Relaxed surfaces of AsScO4 (Cmmm)

Miller indices refer to the conventional cell with roughly a = 6.4 Å, b = 6.6 Å, c = 3.0 Å. A slab's termination, or an adsorbate's site, needn't be the most stable one. Unless it was free, the lattice is the bulk crystal's, which may come from another functional.

A (111) slab (10 As, 40 O and 10 Sc atoms), relaxed in r2SCAN:
60
Lattice="5.4952 0 0 -0.4304 9.2608 0 0 0 26.4489" pbc="T T F"
O 4.048 0.524 7.101
O 4.572 5.452 7.168
O 1.355 0.976 7.591
O 1.862 5.348 7.556
As 2.753 0.21 8.099
As 3.33 4.818 8.094
Sc 0.361 6.591 8.246
Sc 5.139 1.769 8.424
O 3.378 3.158 8.391
O 2.08 7.84 8.549
O 4.99 8.141 9.268
O 0.505 3.485 9.372
O 3.396 0.896 9.565
O 3.763 5.455 9.703
O 0.783 5.872 10.091
O 0.562 1.166 10.168
Sc 2.283 2.414 10.416
Sc 2.469 6.891 10.604
As -0.092 4.462 10.731
As -0.314 8.897 10.793
O 4.135 3.331 11.233
O 3.915 7.999 11.526
O 1.146 8.314 11.563
O 1.317 3.752 11.669
O 2.547 1.397 12.346
O -0.189 5.443 12.42
O 2.432 5.968 12.419
O 0.055 0.738 12.537
Sc 4.216 2.365 13.049
As 1.574 0.075 13.212
As 1.359 4.706 13.212
Sc 3.996 7.046 13.375
O 2.662 8.674 13.887
O 0.286 3.443 14.005
O 2.906 3.968 14.004
O 0.171 8.015 14.078
O 1.4 5.659 14.755
O 1.571 1.097 14.861
O 4.297 1.413 14.898
O 4.077 6.081 15.191
As 3.031 0.515 15.631
As 2.81 4.95 15.693
Sc 0.248 2.521 15.82
Sc 0.434 6.997 16.008
O 1.934 3.54 16.333
O 2.155 8.246 16.256
O 4.45 3.956 16.721
O 4.817 8.516 16.859
O 2.212 5.926 17.052
O 3.222 1.27 17.157
O 0.638 1.572 17.875
O 4.835 6.253 18.033
Sc 3.073 7.643 18
Sc 2.357 2.821 18.178
As 4.882 4.594 18.331
As -0.036 9.201 18.325
O 1.362 8.435 18.833
O 0.855 4.064 18.869
O 3.641 3.96 19.256
O 4.165 8.887 19.323
